Relaxed surfaces of Mo3Be2 (P4/mbm)

Miller indices refer to the conventional cell with roughly a = 6.2 Å, c = 3.2 Å. A slab's termination, or an adsorbate's site, needn't be the most stable one. Unless it was free, the lattice is the bulk crystal's, which may come from another functional.

A (210) slab (32 Be and 48 Mo atoms), relaxed in RPBE:
80
Lattice="3.2287 0 0 0 28.0315 0 0 0 25.7926" pbc="T T F"
Mo 0 26.883 7.533
Be 0 20.523 7.588
Be 0 6.348 7.658
Be 0 9.962 7.73
Be 0 24.14 7.68
Mo 1.614 22.294 8.347
Mo 1.614 8.13 8.365
Mo 1.614 14.858 8.639
Mo 0 16.847 8.638
Mo 1.614 0.464 8.753
Mo 0 2.821 8.761
Mo 1.614 19.085 8.809
Mo 1.614 4.943 8.948
Mo 1.614 25.398 9.121
Mo 1.614 11.161 9.242
Be 0 13.073 9.51
Be 0 9.382 9.695
Be 0 23.532 9.682
Be 0 27.041 9.887
Mo 0 21.032 10.048
Mo 0 6.937 10.123
Be 0 15.047 10.379
Be 0 1.017 10.522
Be 0 18.552 10.484
Be 0 4.474 10.635
Mo 1.614 16.764 10.968
Mo 1.614 2.705 11.09
Mo 1.614 8.866 11.416
Mo 0 11.221 11.363
Mo 1.614 13.563 11.449
Mo 1.614 22.963 11.411
Mo 0 25.205 11.524
Mo 1.614 27.532 11.646
Mo 1.614 19.713 11.961
Mo 1.614 5.649 12.076
Be 0 17.92 12.449
Be 0 21.443 12.532
Be 0 3.847 12.615
Be 0 7.39 12.599
Mo 0 15.439 12.816
Mo 0 1.38 12.976
Be 0 9.429 13.194
Be 0 12.972 13.178
Be 0 23.408 13.261
Be 0 26.931 13.344
Mo 1.614 11.17 13.717
Mo 1.614 25.137 13.831
Mo 1.614 17.319 14.147
Mo 1.614 3.256 14.343
Mo 0 19.646 14.268
Mo 0 5.598 14.43
Mo 1.614 7.953 14.377
Mo 1.614 21.887 14.382
Mo 1.614 14.114 14.702
Mo 1.614 0.054 14.824
Be 0 12.345 15.158
Be 0 15.802 15.271
Be 0 26.298 15.309
Be 0 1.772 15.413
Mo 0 9.882 15.67
Mo 0 23.819 15.745
Be 0 17.81 15.905
Be 0 7.437 16.098
Be 0 21.319 16.111
Be 0 3.746 16.283
Mo 1.614 5.658 16.55
Mo 1.614 19.453 16.671
Mo 1.614 11.876 16.845
Mo 0 13.998 17.031
Mo 1.614 16.355 17.04
Mo 1.614 25.765 16.983
Mo 1.614 1.961 17.153
Mo 0 28.003 17.155
Mo 1.614 8.689 17.427
Mo 1.614 22.556 17.446
Be 0 6.856 18.063
Be 0 10.471 18.134
Be 0 20.71 18.112
Be 0 24.327 18.205
Mo 0 17.967 18.259

A (210) slab with C added as an adsorbate (64 Be, 1 C and 96 Mo atoms), relaxed in RPBE with the first 82 atoms held:
161
Lattice="6.4574 0 0 0 28.0315 0 0 0 25.7926" pbc="T T F"
Be 0 20.523 6.338
Be 3.229 20.523 6.338
Mo 0 26.883 6.283
Mo 3.229 26.883 6.283
Be 0 6.348 6.408
Be 3.229 6.348 6.408
Be 0 24.14 6.43
Be 3.229 24.14 6.43
Be 0 9.962 6.48
Be 3.229 9.962 6.48
Mo 1.614 8.13 7.115
Mo 4.843 8.13 7.115
Mo 1.614 22.294 7.097
Mo 4.843 22.294 7.097
Mo 1.614 14.858 7.389
Mo 4.843 14.858 7.389
Mo 0 16.847 7.388
Mo 3.229 16.847 7.388
Mo 1.614 0.464 7.503
Mo 4.843 0.464 7.503
Mo 0 2.821 7.511
Mo 3.229 2.821 7.511
Mo 1.614 19.085 7.559
Mo 4.843 19.085 7.559
Mo 1.614 4.943 7.698
Mo 4.843 4.943 7.698
Mo 1.614 25.398 7.871
Mo 4.843 25.398 7.871
Mo 1.614 11.161 7.992
Mo 4.843 11.161 7.992
Be 0 13.073 8.26
Be 3.229 13.073 8.26
Be 0 9.382 8.445
Be 3.229 9.382 8.445
Be 0 23.532 8.432
Be 3.229 23.532 8.432
Be 0 27.041 8.637
Be 3.229 27.041 8.637
Mo 0 21.032 8.798
Mo 3.229 21.032 8.798
Mo 0 6.937 8.873
Mo 3.229 6.937 8.873
Be 0 15.047 9.129
Be 3.229 15.047 9.129
Be 0 18.552 9.234
Be 3.229 18.552 9.234
Be 0 1.017 9.272
Be 3.229 1.017 9.272
Be 0 4.474 9.385
Be 3.229 4.474 9.385
Mo 1.614 16.764 9.718
Mo 4.843 16.764 9.718
Mo 1.614 2.705 9.84
Mo 4.843 2.705 9.84
Mo 0 11.221 10.113
Mo 3.229 11.221 10.113
Mo 1.614 8.866 10.166
Mo 4.843 8.866 10.166
Mo 1.614 13.563 10.199
Mo 4.843 13.563 10.199
Mo 1.614 22.963 10.161
Mo 4.843 22.963 10.161
Mo 0 25.205 10.274
Mo 3.229 25.205 10.274
Mo 1.614 27.532 10.396
Mo 4.843 27.532 10.396
Mo 1.614 19.713 10.711
Mo 4.843 19.713 10.711
Mo 1.614 5.649 10.826
Mo 4.843 5.649 10.826
Be 0 17.92 11.199
Be 3.229 17.92 11.199
Be 0 7.39 11.349
Be 3.229 7.39 11.349
Be 0 21.443 11.282
Be 3.229 21.443 11.282
Be 0 3.847 11.365
Be 3.229 3.847 11.365
Mo 0 15.439 11.566
Mo 3.229 15.439 11.566
Mo 0 1.38 11.726
Mo 3.229 1.38 11.726
Be 0 9.431 11.945
Be 3.228 9.431 11.945
Be 3.231 12.973 11.924
Be 6.456 12.973 11.924
Be 3.229 23.408 12.011
Be 6.457 23.408 12.011
Be 0.003 26.93 12.096
Be 3.226 26.93 12.096
Mo 1.614 11.176 12.465
Mo 4.843 11.172 12.463
Mo 1.614 25.131 12.583
Mo 4.843 25.14 12.574
Mo 1.614 17.317 12.897
Mo 4.843 17.311 12.904
Mo 0.017 19.637 13.006
Mo 3.212 19.637 13.006
Mo 1.614 3.259 13.091
Mo 4.843 3.259 13.09
Mo 1.614 7.955 13.129
Mo 4.843 7.956 13.129
Mo 1.614 21.888 13.133
Mo 4.843 21.898 13.127
Mo 0 5.598 13.181
Mo 3.229 5.598 13.181
Mo 1.614 14.123 13.438
Mo 4.843 14.119 13.446
Mo 1.614 0.058 13.578
Mo 4.843 0.055 13.575
Be 3.23 12.353 13.909
Be 6.456 12.353 13.909
Be 0 15.807 14.021
Be 3.229 15.807 14.02
Be 3.23 26.292 14.06
Be 6.456 26.292 14.06
Be 3.23 1.774 14.163
Be 6.456 1.774 14.163
Mo 0 9.89 14.419
Mo 3.229 9.89 14.419
Mo 0.007 23.803 14.502
Mo 3.222 23.803 14.502
Be 0.03 17.798 14.693
Be 3.199 17.798 14.693
Be 3.23 7.443 14.849
Be 6.457 7.443 14.849
Be 0.004 21.304 14.898
Be 3.224 21.304 14.898
Be 0 3.745 15.034
Be 3.229 3.745 15.034
Mo 4.843 19.481 15.18
Mo 1.614 5.66 15.304
Mo 4.843 5.66 15.301
Mo 1.614 19.457 15.471
Mo 1.614 11.885 15.591
Mo 4.843 11.878 15.597
Mo 1.614 25.765 15.727
Mo 4.843 25.76 15.734
Mo 3.232 14.022 15.781
Mo 6.454 14.021 15.781
Mo 1.614 16.252 15.764
Mo 4.843 16.359 15.77
Mo 1.614 1.962 15.897
Mo 4.843 1.961 15.902
Mo 3.233 28.003 15.903
Mo 6.453 28.003 15.903
Mo 1.614 8.697 16.179
Mo 4.843 8.7 16.181
Mo 1.614 22.524 16.223
Mo 4.843 22.622 16.166
Be 3.23 6.862 16.81
Be 6.456 6.862 16.81
Be 0.003 10.48 16.882
Be 3.225 10.481 16.882
Be 3.457 20.588 16.956
Be 6.228 20.588 16.957
Be 0.036 24.333 16.955
Be 3.192 24.333 16.955
Mo 3.309 18.078 17.085
Mo 6.377 18.077 17.085
C 4.843 19.415 17.426

A (210) slab with C added as an adsorbate (64 Be, 1 C and 96 Mo atoms), relaxed in RPBE with the first 82 atoms held:
161
Lattice="6.4574 0 0 0 28.0315 0 0 0 25.7926" pbc="T T F"
Be 0 20.523 6.338
Be 3.229 20.523 6.338
Mo 0 26.883 6.283
Mo 3.229 26.883 6.283
Be 0 6.348 6.408
Be 3.229 6.348 6.408
Be 0 24.14 6.43
Be 3.229 24.14 6.43
Be 0 9.962 6.48
Be 3.229 9.962 6.48
Mo 1.614 8.13 7.115
Mo 4.843 8.13 7.115
Mo 1.614 22.294 7.097
Mo 4.843 22.294 7.097
Mo 1.614 14.858 7.389
Mo 4.843 14.858 7.389
Mo 0 16.847 7.388
Mo 3.229 16.847 7.388
Mo 1.614 0.464 7.503
Mo 4.843 0.464 7.503
Mo 0 2.821 7.511
Mo 3.229 2.821 7.511
Mo 1.614 19.085 7.559
Mo 4.843 19.085 7.559
Mo 1.614 4.943 7.698
Mo 4.843 4.943 7.698
Mo 1.614 25.398 7.871
Mo 4.843 25.398 7.871
Mo 1.614 11.161 7.992
Mo 4.843 11.161 7.992
Be 0 13.073 8.26
Be 3.229 13.073 8.26
Be 0 9.382 8.445
Be 3.229 9.382 8.445
Be 0 23.532 8.432
Be 3.229 23.532 8.432
Be 0 27.041 8.637
Be 3.229 27.041 8.637
Mo 0 21.032 8.798
Mo 3.229 21.032 8.798
Mo 0 6.937 8.873
Mo 3.229 6.937 8.873
Be 0 15.047 9.129
Be 3.229 15.047 9.129
Be 0 18.552 9.234
Be 3.229 18.552 9.234
Be 0 1.017 9.272
Be 3.229 1.017 9.272
Be 0 4.474 9.385
Be 3.229 4.474 9.385
Mo 1.614 16.764 9.718
Mo 4.843 16.764 9.718
Mo 1.614 2.705 9.84
Mo 4.843 2.705 9.84
Mo 0 11.221 10.113
Mo 3.229 11.221 10.113
Mo 1.614 8.866 10.166
Mo 4.843 8.866 10.166
Mo 1.614 13.563 10.199
Mo 4.843 13.563 10.199
Mo 1.614 22.963 10.161
Mo 4.843 22.963 10.161
Mo 0 25.205 10.274
Mo 3.229 25.205 10.274
Mo 1.614 27.532 10.396
Mo 4.843 27.532 10.396
Mo 1.614 19.713 10.711
Mo 4.843 19.713 10.711
Mo 1.614 5.649 10.826
Mo 4.843 5.649 10.826
Be 0 17.92 11.199
Be 3.229 17.92 11.199
Be 0 7.39 11.349
Be 3.229 7.39 11.349
Be 0 21.443 11.282
Be 3.229 21.443 11.282
Be 0 3.847 11.365
Be 3.229 3.847 11.365
Mo 0 15.439 11.566
Mo 3.229 15.439 11.566
Mo 0 1.38 11.726
Mo 3.229 1.38 11.726
Be 0 9.43 11.942
Be 3.229 9.43 11.943
Be 0 12.973 11.924
Be 3.229 12.973 11.924
Be 0 23.41 12.022
Be 3.229 23.408 12
Be 0 26.931 12.107
Be 3.229 26.934 12.106
Mo 1.614 11.17 12.464
Mo 4.843 11.17 12.464
Mo 1.614 25.136 12.598
Mo 4.843 25.136 12.598
Mo 1.614 17.315 12.895
Mo 4.843 17.315 12.895
Mo 0 19.637 13.018
Mo 3.229 19.635 13.014
Mo 1.614 3.262 13.088
Mo 4.843 3.262 13.088
Mo 1.614 7.957 13.128
Mo 4.843 7.957 13.128
Mo 1.618 21.879 13.128
Mo 4.84 21.879 13.128
Mo 0 5.602 13.175
Mo 3.229 5.606 13.171
Mo 1.614 14.114 13.45
Mo 4.843 14.114 13.45
Mo 1.619 0.056 13.604
Mo 4.838 0.056 13.604
Be 0 12.344 13.904
Be 3.229 12.344 13.905
Be 0 15.798 14.022
Be 3.229 15.798 14.022
Be 0 26.299 14.067
Be 3.229 26.299 14.073
Be 0 1.781 14.176
Be 3.229 1.791 14.152
Mo 0 9.882 14.418
Mo 3.229 9.881 14.418
Mo 0 23.801 14.519
Mo 3.229 23.768 14.469
Be 0 17.804 14.655
Be 3.229 17.805 14.656
Be 0 7.44 14.848
Be 3.229 7.439 14.848
Be 3.229 21.283 14.849
Be 0 21.306 14.855
Be 0 3.761 15.025
Be 3.229 3.775 15.007
Mo 1.614 5.663 15.298
Mo 4.843 5.663 15.298
Mo 1.612 19.444 15.426
Mo 4.845 19.444 15.426
Mo 1.614 11.872 15.59
Mo 4.843 11.872 15.59
Mo 0 13.99 15.78
Mo 3.229 13.99 15.78
Mo 1.615 16.352 15.788
Mo 4.843 16.352 15.788
Mo 1.613 25.718 15.776
Mo 4.844 25.718 15.776
Mo 3.229 0.049 15.895
Mo 1.632 2.036 15.906
Mo 4.825 2.036 15.906
Mo 0 0.049 15.976
Mo 1.615 8.691 16.182
Mo 4.843 8.691 16.182
Mo 1.622 22.522 16.191
Mo 4.836 22.522 16.191
Be 0 6.859 16.81
Be 3.229 6.856 16.81
Be 0 10.472 16.883
Be 3.229 10.473 16.883
Be 0 20.708 16.873
Be 3.229 20.706 16.86
C 0 26.181 16.94
Mo 0 17.951 17.017
Mo 3.229 17.961 17.015
Be 3.229 24.259 16.95
Be 0 24.382 17.072

A (210) slab with O added as an adsorbate (64 Be, 96 Mo and 1 O atoms), relaxed in RPBE with the first 82 atoms held:
161
Lattice="6.4574 0 0 0 28.0315 0 0 0 25.7926" pbc="T T F"
Be 0 20.523 6.338
Be 3.229 20.523 6.338
Mo 0 26.883 6.283
Mo 3.229 26.883 6.283
Be 0 6.348 6.408
Be 3.229 6.348 6.408
Be 0 24.14 6.43
Be 3.229 24.14 6.43
Be 0 9.962 6.48
Be 3.229 9.962 6.48
Mo 1.614 8.13 7.115
Mo 4.843 8.13 7.115
Mo 1.614 22.294 7.097
Mo 4.843 22.294 7.097
Mo 1.614 14.858 7.389
Mo 4.843 14.858 7.389
Mo 0 16.847 7.388
Mo 3.229 16.847 7.388
Mo 1.614 0.464 7.503
Mo 4.843 0.464 7.503
Mo 0 2.821 7.511
Mo 3.229 2.821 7.511
Mo 1.614 19.085 7.559
Mo 4.843 19.085 7.559
Mo 1.614 4.943 7.698
Mo 4.843 4.943 7.698
Mo 1.614 25.398 7.871
Mo 4.843 25.398 7.871
Mo 1.614 11.161 7.992
Mo 4.843 11.161 7.992
Be 0 13.073 8.26
Be 3.229 13.073 8.26
Be 0 9.382 8.445
Be 3.229 9.382 8.445
Be 0 23.532 8.432
Be 3.229 23.532 8.432
Be 0 27.041 8.637
Be 3.229 27.041 8.637
Mo 0 21.032 8.798
Mo 3.229 21.032 8.798
Mo 0 6.937 8.873
Mo 3.229 6.937 8.873
Be 0 15.047 9.129
Be 3.229 15.047 9.129
Be 0 18.552 9.234
Be 3.229 18.552 9.234
Be 0 1.017 9.272
Be 3.229 1.017 9.272
Be 0 4.474 9.385
Be 3.229 4.474 9.385
Mo 1.614 16.764 9.718
Mo 4.843 16.764 9.718
Mo 1.614 2.705 9.84
Mo 4.843 2.705 9.84
Mo 0 11.221 10.113
Mo 3.229 11.221 10.113
Mo 1.614 8.866 10.166
Mo 4.843 8.866 10.166
Mo 1.614 13.563 10.199
Mo 4.843 13.563 10.199
Mo 1.614 22.963 10.161
Mo 4.843 22.963 10.161
Mo 0 25.205 10.274
Mo 3.229 25.205 10.274
Mo 1.614 27.532 10.396
Mo 4.843 27.532 10.396
Mo 1.614 19.713 10.711
Mo 4.843 19.713 10.711
Mo 1.614 5.649 10.826
Mo 4.843 5.649 10.826
Be 0 17.92 11.199
Be 3.229 17.92 11.199
Be 0 7.39 11.349
Be 3.229 7.39 11.349
Be 0 21.443 11.282
Be 3.229 21.443 11.282
Be 0 3.847 11.365
Be 3.229 3.847 11.365
Mo 0 15.439 11.566
Mo 3.229 15.439 11.566
Mo 0 1.38 11.726
Mo 3.229 1.38 11.726
Be 0.004 9.431 11.947
Be 3.225 9.431 11.947
Be 0 12.969 11.926
Be 3.228 12.969 11.926
Be 0 23.409 12.01
Be 3.229 23.409 12.01
Be 0 26.932 12.094
Be 3.229 26.932 12.094
Mo 1.614 11.166 12.481
Mo 4.843 11.166 12.466
Mo 1.614 25.138 12.576
Mo 4.843 25.138 12.577
Mo 1.614 17.321 12.894
Mo 4.843 17.317 12.894
Mo 0 19.647 13.018
Mo 3.229 19.647 13.018
Mo 1.614 3.26 13.091
Mo 4.843 3.259 13.092
Mo 1.614 7.958 13.133
Mo 4.843 7.956 13.121
Mo 1.614 21.891 13.132
Mo 4.843 21.891 13.131
Mo 0 5.595 13.176
Mo 3.228 5.595 13.176
Mo 1.614 14.12 13.439
Mo 4.843 14.115 13.451
Mo 1.614 0.057 13.575
Mo 4.843 0.057 13.576
Be 3.231 12.341 13.913
Be 6.455 12.341 13.913
Be 0.001 15.802 14.023
Be 3.227 15.802 14.023
Be 0 26.298 14.059
Be 3.229 26.298 14.059
Be 0 1.775 14.165
Be 3.228 1.775 14.165
Mo 3.249 9.876 14.436
Mo 6.437 9.876 14.436
Mo 0 23.821 14.493
Mo 3.229 23.821 14.493
Be 0 17.812 14.653
Be 3.229 17.812 14.653
Be 3.237 7.433 14.84
Be 6.45 7.433 14.84
Be 0 21.322 14.861
Be 3.229 21.322 14.861
Be 0.003 3.746 15.037
Be 3.226 3.746 15.037
Mo 1.614 5.679 15.301
Mo 4.843 5.662 15.296
Mo 1.614 19.456 15.417
Mo 4.843 19.456 15.417
Mo 1.614 11.886 15.596
Mo 4.843 11.859 15.621
Mo 1.614 25.756 15.725
Mo 4.843 25.756 15.725
Mo 3.235 13.982 15.769
Mo 6.451 13.982 15.769
Mo 1.614 16.363 15.795
Mo 4.843 16.36 15.791
Mo 1.614 1.959 15.905
Mo 4.843 1.96 15.904
Mo -0.001 28.005 15.905
Mo 3.229 28.005 15.905
Mo 1.614 8.647 16.17
Mo 4.843 8.711 16.179
Mo 1.614 22.554 16.198
Mo 4.843 22.555 16.198
Be 3.248 6.852 16.796
Be 6.437 6.852 16.796
Be 3.229 20.711 16.859
Be 6.457 20.711 16.859
Be 0.09 10.472 17.015
Be 3.14 10.471 17.015
Mo 0.002 17.965 17.011
Mo 3.226 17.964 17.011
Be 0 24.327 16.953
Be 3.228 24.327 16.953
O 1.615 10.517 17.418

A (210) slab with O added as an adsorbate (64 Be, 96 Mo and 1 O atoms), relaxed in RPBE with the first 82 atoms held:
161
Lattice="6.4574 0 0 0 28.0315 0 0 0 25.7926" pbc="T T F"
Be 0 20.523 6.338
Be 3.229 20.523 6.338
Mo 0 26.883 6.283
Mo 3.229 26.883 6.283
Be 0 6.348 6.408
Be 3.229 6.348 6.408
Be 0 24.14 6.43
Be 3.229 24.14 6.43
Be 0 9.962 6.48
Be 3.229 9.962 6.48
Mo 1.614 8.13 7.115
Mo 4.843 8.13 7.115
Mo 1.614 22.294 7.097
Mo 4.843 22.294 7.097
Mo 1.614 14.858 7.389
Mo 4.843 14.858 7.389
Mo 0 16.847 7.388
Mo 3.229 16.847 7.388
Mo 1.614 0.464 7.503
Mo 4.843 0.464 7.503
Mo 0 2.821 7.511
Mo 3.229 2.821 7.511
Mo 1.614 19.085 7.559
Mo 4.843 19.085 7.559
Mo 1.614 4.943 7.698
Mo 4.843 4.943 7.698
Mo 1.614 25.398 7.871
Mo 4.843 25.398 7.871
Mo 1.614 11.161 7.992
Mo 4.843 11.161 7.992
Be 0 13.073 8.26
Be 3.229 13.073 8.26
Be 0 9.382 8.445
Be 3.229 9.382 8.445
Be 0 23.532 8.432
Be 3.229 23.532 8.432
Be 0 27.041 8.637
Be 3.229 27.041 8.637
Mo 0 21.032 8.798
Mo 3.229 21.032 8.798
Mo 0 6.937 8.873
Mo 3.229 6.937 8.873
Be 0 15.047 9.129
Be 3.229 15.047 9.129
Be 0 18.552 9.234
Be 3.229 18.552 9.234
Be 0 1.017 9.272
Be 3.229 1.017 9.272
Be 0 4.474 9.385
Be 3.229 4.474 9.385
Mo 1.614 16.764 9.718
Mo 4.843 16.764 9.718
Mo 1.614 2.705 9.84
Mo 4.843 2.705 9.84
Mo 0 11.221 10.113
Mo 3.229 11.221 10.113
Mo 1.614 8.866 10.166
Mo 4.843 8.866 10.166
Mo 1.614 13.563 10.199
Mo 4.843 13.563 10.199
Mo 1.614 22.963 10.161
Mo 4.843 22.963 10.161
Mo 0 25.205 10.274
Mo 3.229 25.205 10.274
Mo 1.614 27.532 10.396
Mo 4.843 27.532 10.396
Mo 1.614 19.713 10.711
Mo 4.843 19.713 10.711
Mo 1.614 5.649 10.826
Mo 4.843 5.649 10.826
Be 0 17.92 11.199
Be 3.229 17.92 11.199
Be 0 7.39 11.349
Be 3.229 7.39 11.349
Be 0 21.443 11.282
Be 3.229 21.443 11.282
Be 0 3.847 11.365
Be 3.229 3.847 11.365
Mo 0 15.439 11.566
Mo 3.229 15.439 11.566
Mo 0 1.38 11.726
Mo 3.229 1.38 11.726
Be 0 9.429 11.95
Be 3.229 9.427 11.938
Be 0 12.973 11.932
Be 3.229 12.976 11.92
Be 0 23.409 12.01
Be 3.229 23.408 12.009
Be 0 26.931 12.093
Be 3.229 26.931 12.093
Mo 1.614 11.17 12.478
Mo 4.843 11.171 12.479
Mo 1.614 25.138 12.577
Mo 4.843 25.138 12.577
Mo 1.614 17.321 12.896
Mo 4.843 17.321 12.895
Mo 3.229 19.648 13.018
Mo 0 19.651 13.017
Mo 1.614 3.254 13.09
Mo 4.843 3.254 13.09
Mo 1.617 7.945 13.13
Mo 4.84 7.945 13.13
Mo 1.614 21.889 13.132
Mo 4.843 21.889 13.132
Mo 0 5.59 13.18
Mo 3.229 5.591 13.182
Mo 1.618 14.116 13.47
Mo 4.839 14.115 13.47
Mo 1.614 0.054 13.575
Mo 4.843 0.054 13.575
Be 0 12.343 13.918
Be 3.228 12.341 13.887
Be -0.001 15.802 14.024
Be 3.229 15.817 14.013
Be 0 26.297 14.059
Be 3.229 26.298 14.059
Be 0 1.771 14.166
Be 3.229 1.771 14.165
Mo 0 9.867 14.437
Mo 3.228 9.864 14.398
Mo 0 23.822 14.492
Mo 3.229 23.823 14.492
Be 0 17.814 14.654
Be 3.229 17.814 14.657
Be 0 7.42 14.847
Be 3.228 7.421 14.847
Be 0 21.323 14.862
Be 3.229 21.324 14.861
Be 0 3.739 15.035
Be 3.229 3.739 15.035
Mo 1.616 5.648 15.308
Mo 4.842 5.648 15.308
Mo 1.615 19.455 15.432
Mo 4.842 19.455 15.432
Mo 1.643 11.869 15.616
Mo 4.814 11.869 15.616
Mo 3.229 14.026 15.749
Mo 1.614 25.756 15.724
Mo 4.843 25.756 15.724
Mo 0.001 14.026 15.809
Mo 1.61 16.352 15.786
Mo 4.847 16.352 15.786
Mo 1.615 1.958 15.905
Mo 4.842 1.958 15.905
Mo 0 28.005 15.906
Mo 3.229 28.004 15.907
Mo 1.606 8.69 16.173
Mo 4.851 8.69 16.173
Mo 1.615 22.554 16.199
Mo 4.842 22.554 16.199
Be 0 6.861 16.82
Be 3.229 6.87 16.81
Be 3.229 10.408 16.873
Be 0 20.725 16.87
Be 3.229 20.727 16.868
Be 0.001 10.57 17.006
O 0 12.169 17.005
Mo 0 18.019 17.011
Mo 3.229 17.986 17.012
Be 0 24.327 16.953
Be 3.229 24.327 16.953

A (211) slab with C added as an adsorbate (32 Be, 1 C and 48 Mo atoms), relaxed in RPBE with the first 41 atoms held:
81
Lattice="8.9993 0 0 -4.3657 13.3185 0 0 0 23.0468" pbc="T T F"
Mo 0.233 0.071 6.298
Be 6.22 6.231 6.661
Be -0.453 12.862 6.671
Be 2.807 2.802 6.752
Be 5.167 9.456 6.768
Mo 1.895 12.316 6.937
Mo -0.46 5.608 6.954
Mo 6.833 3.769 7.146
Mo 0.118 10.381 7.095
Be 7.243 1.22 7.236
Be 1.771 4.574 7.218
Mo 4.249 4.815 7.195
Be 4.063 11.218 7.161
Mo -2.472 11.539 7.189
Mo 0.341 2.5 7.336
Be 0.597 7.855 7.285
Mo 2.668 9.191 7.31
Mo 4.848 1.697 7.596
Mo -1.801 8.363 7.563
Mo 2.345 0.785 8.139
Mo 4.62 7.433 8.121
Mo 2.111 6.5 8.748
Mo 4.404 13.142 8.775
Be 6.31 0.254 8.947
Be -0.354 6.917 8.946
Be 5.181 3.612 9.013
Be -1.522 10.274 8.996
Mo 6.548 5.666 9.129
Mo -0.131 12.299 9.137
Mo 2.725 3.383 9.237
Mo 0.141 4.473 9.188
Mo 5.026 10.031 9.236
Mo 2.464 11.122 9.157
Mo 7.249 2.435 9.547
Be 4.142 5.367 9.511
Mo 0.527 9.12 9.525
Be -2.557 12.032 9.522
Be 0.712 2.034 9.611
Be 2.993 8.7 9.562
Mo 4.644 1.521 10.289
Mo -2.059 8.176 10.258
Be 1.909 7.645 10.936
Mo 2.059 0.569 11.027
Be 8.59 1.013 10.997
Mo 4.339 7.254 11.025
Be 0.798 11.008 11.011
Be 7.447 4.34 11.055
Mo -0.132 6.342 11.275
Mo 2.204 12.995 11.303
Mo 5.04 4.026 11.423
Mo 2.429 5.201 11.352
Mo -1.639 10.708 11.42
Mo 4.76 11.897 11.397
Be 6.388 6.078 11.508
Be 2.94 2.775 11.6
Be 5.298 9.42 11.626
Be -0.248 12.742 11.563
Mo 0.481 3.224 11.804
Mo 2.833 9.877 11.758
Mo 0.223 8.926 12.274
Mo 6.972 2.295 12.461
Mo 4.39 1.335 12.988
Mo -2.15 7.907 13.011
Mo -0.089 0.502 13.243
Be 1.984 1.838 13.257
Be 0.752 5.237 13.332
Mo 2.078 7.305 13.28
Be 4.356 8.448 13.338
Mo 7.333 4.995 13.361
Mo 4.689 5.934 13.351
C -0.199 6.789 13.445
Mo 0.695 11.424 13.36
Be 3.167 11.798 13.381
Mo -1.901 12.619 13.46
Mo 2.996 4.113 13.576
Mo 5.348 10.695 13.605
Be 6.408 0.221 13.759
Be 5.366 3.507 13.884
Be -1.311 10.064 13.942
Mo 2.302 9.619 14.274
Be -0.009 8.208 14.528

A (211) slab with C added as an adsorbate (32 Be, 1 C and 48 Mo atoms), relaxed in RPBE with the first 41 atoms held:
81
Lattice="8.9993 0 0 -4.3657 13.3185 0 0 0 23.0468" pbc="T T F"
Mo 0.233 0.071 6.298
Be 6.22 6.231 6.661
Be -0.453 12.862 6.671
Be 2.807 2.802 6.752
Be 5.167 9.456 6.768
Mo 1.895 12.316 6.937
Mo -0.46 5.608 6.954
Mo 6.833 3.769 7.146
Mo 0.118 10.381 7.095
Be 7.243 1.22 7.236
Be 1.771 4.574 7.218
Mo 4.249 4.815 7.195
Be 4.063 11.218 7.161
Mo -2.472 11.539 7.189
Mo 0.341 2.5 7.336
Be 0.597 7.855 7.285
Mo 2.668 9.191 7.31
Mo 4.848 1.697 7.596
Mo -1.801 8.363 7.563
Mo 2.345 0.785 8.139
Mo 4.62 7.433 8.121
Mo 2.111 6.5 8.748
Mo 4.404 13.142 8.775
Be 6.31 0.254 8.947
Be -0.354 6.917 8.946
Be 5.181 3.612 9.013
Be -1.522 10.274 8.996
Mo 6.548 5.666 9.129
Mo -0.131 12.299 9.137
Mo 2.725 3.383 9.237
Mo 0.141 4.473 9.188
Mo 5.026 10.031 9.236
Mo 2.464 11.122 9.157
Mo 7.249 2.435 9.547
Be 4.142 5.367 9.511
Mo 0.527 9.12 9.525
Be -2.557 12.032 9.522
Be 0.712 2.034 9.611
Be 2.993 8.7 9.562
Mo 4.644 1.521 10.289
Mo -2.059 8.176 10.258
Mo 2.065 0.58 11.012
Be 8.598 1 10.978
Be 7.454 4.327 11.033
Mo 4.359 7.259 11.014
Be 1.884 7.668 10.951
Be 0.771 10.979 11.027
Mo -0.124 6.332 11.287
Mo 2.194 12.982 11.306
Mo 5.055 4.047 11.427
Mo 2.456 5.227 11.388
Mo -1.651 10.704 11.409
Mo 4.756 11.906 11.384
Be -0.257 12.734 11.55
Be 2.957 2.788 11.606
Be 6.429 6.088 11.56
Be 5.237 9.465 11.568
Mo 0.498 3.197 11.776
Mo 2.802 9.877 11.771
Mo 6.936 2.204 12.395
Mo 0.226 8.906 12.432
Mo 4.377 1.313 12.988
Mo -2.309 8.132 13.021
Mo -0.089 0.504 13.236
Mo 2.204 7.206 13.234
Be 1.981 1.849 13.251
Be 0.8 5.129 13.321
Be 4.298 8.478 13.28
Mo 7.4 4.726 13.374
Mo 0.697 11.47 13.36
Be 3.153 11.801 13.386
Mo -1.914 12.651 13.438
Mo 4.785 5.966 13.46
Mo 3.045 4.093 13.605
Mo 5.319 10.696 13.594
Be 6.402 0.224 13.79
Be 5.358 3.432 13.864
Be -0.398 6.859 13.886
Be -1.315 10.218 13.899
C 6.823 6.462 14.162
Mo 2.356 9.637 14.26
